Relaxed surfaces of CaNdAlO4 (I4mm)

Miller indices refer to the conventional cell with roughly a = 3.7 Å, c = 12.2 Å. A slab's termination, or an adsorbate's site, needn't be the most stable one. Unless it was free, the lattice is the bulk crystal's, which may come from another functional.

A (100) slab (4 Al, 4 Ca, 4 Nd and 16 O atoms), relaxed in r2SCAN:
28
Lattice="3.6742 0 0 0 12.1735 0 0 0 21.0312" pbc="T T F"
O 1.837 7.743 7.544
O 1.837 1.872 7.629
Al 0 7.472 7.765
O 0 5.679 7.934
Ca 0 0.067 7.977
Nd 0 3.447 7.962
O 0 10.07 7.988
Nd 1.837 9.577 9.286
O 0 7.795 9.529
O 1.837 11.984 9.534
O 0 1.783 9.65
O 1.837 3.727 9.588
Ca 1.837 6.049 9.588
Al 1.837 1.702 9.668
Al 0 7.788 11.363
O 1.837 7.87 11.382
O 0 9.814 11.443
Ca 0 12.136 11.443
O 1.837 1.708 11.502
O 0 5.898 11.498
Nd 0 3.49 11.746
O 1.837 3.983 13.044
Ca 1.837 6.153 13.054
Nd 1.837 9.533 13.07
O 1.837 11.765 13.098
Al 1.837 1.385 13.266
O 0 7.959 13.402
O 0 1.657 13.487

A (100) slab with OH added as an adsorbate (8 Al, 8 Ca, 1 H, 8 Nd and 33 O atoms, net moment 1 μB), relaxed in r2SCAN with the first 28 atoms held:
58
Lattice="7.3483 0 0 0 12.1735 0 0 0 21.0312" pbc="T T F"
O 1.837 7.743 6.294
O 5.511 7.743 6.294
O 1.837 1.872 6.379
O 5.511 1.872 6.379
Al 0 7.472 6.515
Al 3.674 7.472 6.515
Ca 0 0.067 6.727
Ca 3.674 0.067 6.727
Nd 0 3.447 6.712
Nd 3.674 3.447 6.712
O 0 5.679 6.684
O 3.674 5.679 6.684
O 0 10.07 6.738
O 3.674 10.07 6.738
Nd 1.837 9.577 8.036
Nd 5.511 9.577 8.036
O 1.837 3.727 8.338
O 5.511 3.727 8.338
Ca 1.837 6.049 8.338
Ca 5.511 6.049 8.338
O 0 7.795 8.279
O 3.674 7.795 8.279
O 1.837 11.984 8.284
O 5.511 11.984 8.284
Al 1.837 1.702 8.418
Al 5.511 1.702 8.418
O 0 1.783 8.4
O 3.674 1.783 8.4
Al 0.015 7.743 10.129
O 1.84 7.83 10.143
Al 3.669 7.842 10.148
O 5.519 7.862 10.145
O 1.834 1.707 10.231
O 5.503 1.76 10.231
O 0.024 5.802 10.159
O 3.652 5.849 10.243
O 0.049 9.831 10.249
O 3.631 9.822 10.194
Ca 0.004 12.142 10.195
Ca 3.666 12.098 10.184
Nd 3.695 3.491 10.406
Nd 7.309 3.474 10.419
O 5.451 11.798 11.727
O 5.49 3.962 11.775
Ca 1.83 6.094 11.791
Ca 5.493 6.175 11.813
O 1.834 3.685 11.901
Nd 1.788 9.52 11.936
Nd 5.626 9.551 11.934
Al 5.519 1.383 11.987
Al 1.819 1.707 12.038
O 1.988 12.008 12.047
O 0.037 7.734 12.053
O 3.664 7.907 12.144
O 7.304 1.647 12.224
O 3.713 1.698 12.268
O 0.047 10.195 13.397
H 0.075 11.137 13.596

A (100) slab with OH added as an adsorbate (8 Al, 8 Ca, 1 H, 8 Nd and 33 O atoms, net moment 1 μB), relaxed in r2SCAN with the first 28 atoms held:
58
Lattice="7.3483 0 0 0 12.1735 0 0 0 21.0312" pbc="T T F"
O 1.837 7.743 6.294
O 5.511 7.743 6.294
O 1.837 1.872 6.379
O 5.511 1.872 6.379
Al 0 7.472 6.515
Al 3.674 7.472 6.515
Ca 0 0.067 6.727
Ca 3.674 0.067 6.727
Nd 0 3.447 6.712
Nd 3.674 3.447 6.712
O 0 5.679 6.684
O 3.674 5.679 6.684
O 0 10.07 6.738
O 3.674 10.07 6.738
Nd 1.837 9.577 8.036
Nd 5.511 9.577 8.036
O 1.837 3.727 8.338
O 5.511 3.727 8.338
Ca 1.837 6.049 8.338
Ca 5.511 6.049 8.338
O 0 7.795 8.279
O 3.674 7.795 8.279
O 1.837 11.984 8.284
O 5.511 11.984 8.284
Al 1.837 1.702 8.418
Al 5.511 1.702 8.418
O 0 1.783 8.4
O 3.674 1.783 8.4
O 1.836 7.846 10.145
Al 3.675 7.775 10.139
O 5.513 7.836 10.149
O 3.679 9.886 10.149
Ca 3.674 0.002 10.216
O 1.83 1.725 10.217
O 5.518 1.724 10.217
Al 0 7.716 10.165
O 7.345 9.858 10.183
Ca 0.001 12.156 10.197
O 0.006 5.822 10.271
O 3.671 5.837 10.262
Nd 0 3.494 10.378
Nd 3.672 3.469 10.467
Nd 1.826 9.582 11.789
Nd 5.524 9.582 11.789
O 1.75 3.616 11.913
O 5.592 3.625 11.898
O 1.786 11.893 11.885
O 5.568 11.895 11.889
Al 1.869 1.584 12.019
Al 5.481 1.588 12.019
Ca 1.963 6.068 12.014
Ca 5.375 6.063 12.017
O 0.004 7.994 12.135
O 3.673 8.08 12.074
O 3.676 1.705 12.208
O 0.001 1.661 12.302
O 3.666 5.468 13.32
H 3.663 4.561 13.638

A (100) slab with OH added as an adsorbate (8 Al, 8 Ca, 1 H, 8 Nd and 33 O atoms, net moment 1 μB), relaxed in r2SCAN with the first 28 atoms held:
58
Lattice="7.3483 0 0 0 12.1735 0 0 0 21.0312" pbc="T T F"
O 1.837 7.743 6.294
O 5.511 7.743 6.294
O 1.837 1.872 6.379
O 5.511 1.872 6.379
Al 0 7.472 6.515
Al 3.674 7.472 6.515
Ca 0 0.067 6.727
Ca 3.674 0.067 6.727
Nd 0 3.447 6.712
Nd 3.674 3.447 6.712
O 0 5.679 6.684
O 3.674 5.679 6.684
O 0 10.07 6.738
O 3.674 10.07 6.738
Nd 1.837 9.577 8.036
Nd 5.511 9.577 8.036
O 1.837 3.727 8.338
O 5.511 3.727 8.338
Ca 1.837 6.049 8.338
Ca 5.511 6.049 8.338
O 0 7.795 8.279
O 3.674 7.795 8.279
O 1.837 11.984 8.284
O 5.511 11.984 8.284
Al 1.837 1.702 8.418
Al 5.511 1.702 8.418
O 0 1.783 8.4
O 3.674 1.783 8.4
Al 3.677 7.803 10.129
O 5.512 7.787 10.107
Al 7.347 7.804 10.129
O 1.837 7.884 10.148
O 5.511 1.721 10.237
O 1.837 1.797 10.248
O 0.012 5.842 10.205
O 3.663 5.841 10.203
O 3.777 9.8 10.195
O 7.246 9.8 10.196
Ca 3.702 12.088 10.184
Ca 7.322 12.087 10.184
Nd 3.677 3.481 10.431
Nd 7.346 3.481 10.431
O 1.837 11.749 11.65
O 5.511 3.831 11.821
O 1.837 4.112 11.781
Ca 5.511 6.123 11.796
Nd 5.511 9.536 11.839
Ca 1.838 6.309 11.886
O 5.51 11.848 11.872
Al 1.837 1.3 11.975
Al 5.511 1.496 12.017
Nd 1.839 9.531 12.035
O 3.726 7.861 12.074
O 7.298 7.863 12.077
O 0.054 1.695 12.232
O 3.619 1.695 12.232
O 1.865 9.575 14.203
H 1.872 9.504 15.154

A (100) slab with OH added as an adsorbate (8 Al, 8 Ca, 1 H, 8 Nd and 33 O atoms, net moment 1 μB), relaxed in r2SCAN with the first 28 atoms held:
58
Lattice="7.3483 0 0 0 12.1735 0 0 0 21.0312" pbc="T T F"
O 1.837 7.743 6.294
O 5.511 7.743 6.294
O 1.837 1.872 6.379
O 5.511 1.872 6.379
Al 0 7.472 6.515
Al 3.674 7.472 6.515
Ca 0 0.067 6.727
Ca 3.674 0.067 6.727
Nd 0 3.447 6.712
Nd 3.674 3.447 6.712
O 0 5.679 6.684
O 3.674 5.679 6.684
O 0 10.07 6.738
O 3.674 10.07 6.738
Nd 1.837 9.577 8.036
Nd 5.511 9.577 8.036
O 1.837 3.727 8.338
O 5.511 3.727 8.338
Ca 1.837 6.049 8.338
Ca 5.511 6.049 8.338
O 0 7.795 8.279
O 3.674 7.795 8.279
O 1.837 11.984 8.284
O 5.511 11.984 8.284
Al 1.837 1.702 8.418
Al 5.511 1.702 8.418
O 0 1.783 8.4
O 3.674 1.783 8.4
O 5.51 7.878 10.039
O 7.252 5.825 10.15
Al 3.685 7.746 10.124
Al 7.337 7.742 10.119
O 5.511 1.733 10.231
O 3.77 5.829 10.157
O 1.838 7.795 10.206
O 3.685 9.822 10.217
O 7.337 9.828 10.21
Ca 3.706 12.122 10.213
Ca 7.316 12.126 10.21
O 1.837 1.796 10.266
Nd 3.677 3.498 10.422
Nd 7.343 3.496 10.421
O 1.835 4.289 11.758
Ca 5.51 6.114 11.776
Nd 5.518 9.553 11.776
O 1.839 11.749 11.787
O 5.511 3.76 11.857
Nd 1.83 9.509 11.912
O 5.511 11.894 11.878
Al 1.837 1.314 12.005
Al 5.511 1.585 12.024
O 3.816 7.856 12.045
O 7.215 7.851 12.02
O 0.077 1.745 12.24
O 3.597 1.746 12.241
Ca 1.815 6.501 12.283
O 1.754 8.264 13.909
H 2.514 8.303 14.496

A (100) slab with OH added as an adsorbate (8 Al, 8 Ca, 1 H, 8 Nd and 33 O atoms, net moment 1 μB), relaxed in r2SCAN with the first 28 atoms held:
58
Lattice="7.3483 0 0 0 12.1735 0 0 0 21.0312" pbc="T T F"
O 1.837 7.743 6.294
O 5.511 7.743 6.294
O 1.837 1.872 6.379
O 5.511 1.872 6.379
Al 0 7.472 6.515
Al 3.674 7.472 6.515
Ca 0 0.067 6.727
Ca 3.674 0.067 6.727
Nd 0 3.447 6.712
Nd 3.674 3.447 6.712
O 0 5.679 6.684
O 3.674 5.679 6.684
O 0 10.07 6.738
O 3.674 10.07 6.738
Nd 1.837 9.577 8.036
Nd 5.511 9.577 8.036
O 1.837 3.727 8.338
O 5.511 3.727 8.338
Ca 1.837 6.049 8.338
Ca 5.511 6.049 8.338
O 0 7.795 8.279
O 3.674 7.795 8.279
O 1.837 11.984 8.284
O 5.511 11.984 8.284
Al 1.837 1.702 8.418
Al 5.511 1.702 8.418
O 0 1.783 8.4
O 3.674 1.783 8.4
Al 0.001 7.791 10.103
Al 3.68 7.79 10.104
O 1.841 7.869 10.127
O 5.515 7.876 10.125
O 1.823 1.708 10.24
O 3.691 5.904 10.237
O 7.346 5.906 10.228
O 0.001 9.805 10.187
O 3.681 9.803 10.182
Ca 3.697 12.112 10.155
Ca 7.325 12.123 10.181
O 5.521 1.709 10.297
Nd 0.004 3.511 10.484
Nd 3.692 3.501 10.513
O 1.846 4.034 11.754
O 5.539 4.038 11.827
Ca 1.843 6.172 11.802
Ca 5.519 6.188 11.806
Nd 1.842 9.51 11.821
Nd 5.514 9.517 11.828
O 1.853 11.724 11.801
O 5.517 11.733 11.825
Al 1.904 1.316 11.979
Al 5.441 1.321 12.113
O 0.113 1.648 12.146
O 3.63 1.635 12.188
O 0.001 7.952 12.15
O 3.679 7.953 12.151
H 5.973 2.899 13.556
O 5.946 1.942 13.75

A (100) slab (8 Al, 8 Ca, 8 Nd and 32 O atoms), relaxed in HSE06+D4 with the first 28 atoms held:
56
Lattice="7.3483 0 0 0 12.1735 0 0 0 21.0312" pbc="T T F"
O 1.837 7.743 6.294
O 5.511 7.743 6.294
O 1.837 1.872 6.379
O 5.511 1.872 6.379
Al 0 7.472 6.515
Al 3.674 7.472 6.515
Ca 0 0.067 6.727
Ca 3.674 0.067 6.727
Nd 0 3.447 6.712
Nd 3.674 3.447 6.712
O 0 5.679 6.684
O 3.674 5.679 6.684
O 0 10.07 6.738
O 3.674 10.07 6.738
Nd 1.837 9.577 8.036
Nd 5.511 9.577 8.036
O 1.837 3.727 8.338
O 5.511 3.727 8.338
Ca 1.837 6.049 8.338
Ca 5.511 6.049 8.338
O 0 7.795 8.279
O 3.674 7.795 8.279
O 1.837 11.984 8.284
O 5.511 11.984 8.284
Al 1.837 1.702 8.418
Al 5.511 1.702 8.418
O 0 1.783 8.4
O 3.674 1.783 8.4
Al 0 7.787 10.101
Al 3.674 7.787 10.101
O 1.837 7.873 10.112
O 5.511 7.873 10.112
O 1.837 1.713 10.239
O 5.511 1.713 10.239
O 0 5.898 10.234
O 3.674 5.898 10.234
O 0 9.818 10.17
O 3.674 9.818 10.17
Ca 0 12.134 10.168
Ca 3.674 12.134 10.168
Nd 0 3.487 10.486
Nd 3.674 3.487 10.486
O 1.837 3.997 11.757
O 5.511 3.997 11.757
Ca 1.837 6.153 11.768
Ca 5.511 6.153 11.768
Nd 1.837 9.533 11.776
Nd 5.511 9.533 11.776
O 1.837 11.755 11.812
O 5.511 11.755 11.812
Al 1.837 1.365 11.985
Al 5.511 1.365 11.985
O 0 7.974 12.12
O 3.674 7.974 12.12
O 0 1.646 12.21
O 3.674 1.646 12.21

A (100) slab with OH added as an adsorbate (8 Al, 8 Ca, 1 H, 8 Nd and 33 O atoms, net moment 1 μB), relaxed in HSE06+D4 with the first 28 atoms held:
58
Lattice="7.3483 0 0 0 12.1735 0 0 0 21.0312" pbc="T T F"
O 1.837 7.743 6.294
O 5.511 7.743 6.294
O 1.837 1.872 6.379
O 5.511 1.872 6.379
Al 0 7.472 6.515
Al 3.674 7.472 6.515
Ca 0 0.067 6.727
Ca 3.674 0.067 6.727
Nd 0 3.447 6.712
Nd 3.674 3.447 6.712
O 0 5.679 6.684
O 3.674 5.679 6.684
O 0 10.07 6.738
O 3.674 10.07 6.738
Nd 1.837 9.577 8.036
Nd 5.511 9.577 8.036
O 1.837 3.727 8.338
O 5.511 3.727 8.338
Ca 1.837 6.049 8.338
Ca 5.511 6.049 8.338
O 0 7.795 8.279
O 3.674 7.795 8.279
O 1.837 11.984 8.284
O 5.511 11.984 8.284
Al 1.837 1.702 8.418
Al 5.511 1.702 8.418
O 0 1.783 8.4
O 3.674 1.783 8.4
O 0.035 5.805 10.13
Al 0.018 7.729 10.108
O 1.841 7.829 10.121
Al 3.67 7.839 10.132
O 5.522 7.881 10.124
Ca 7.32 12.154 10.146
O 1.825 1.666 10.226
O 5.509 1.762 10.214
O 3.649 5.855 10.228
O 0.066 9.848 10.228
O 3.606 9.834 10.183
Ca 3.671 12.115 10.159
Nd 3.719 3.487 10.411
Nd 7.295 3.475 10.405
O 5.508 4.015 11.708
Ca 1.829 6.073 11.744
O 5.458 11.778 11.672
Ca 5.496 6.182 11.777
O 1.829 3.693 11.862
Nd 1.794 9.47 11.896
Nd 5.641 9.554 11.89
Al 5.507 1.357 11.957
Al 1.825 1.766 12.018
O 0.049 7.737 12.018
O 3.664 7.918 12.116
O 7.301 1.634 12.184
O 3.712 1.676 12.193
O 2.013 12.046 12.185
O 0.067 10.194 13.34
H 0.085 11.123 13.579
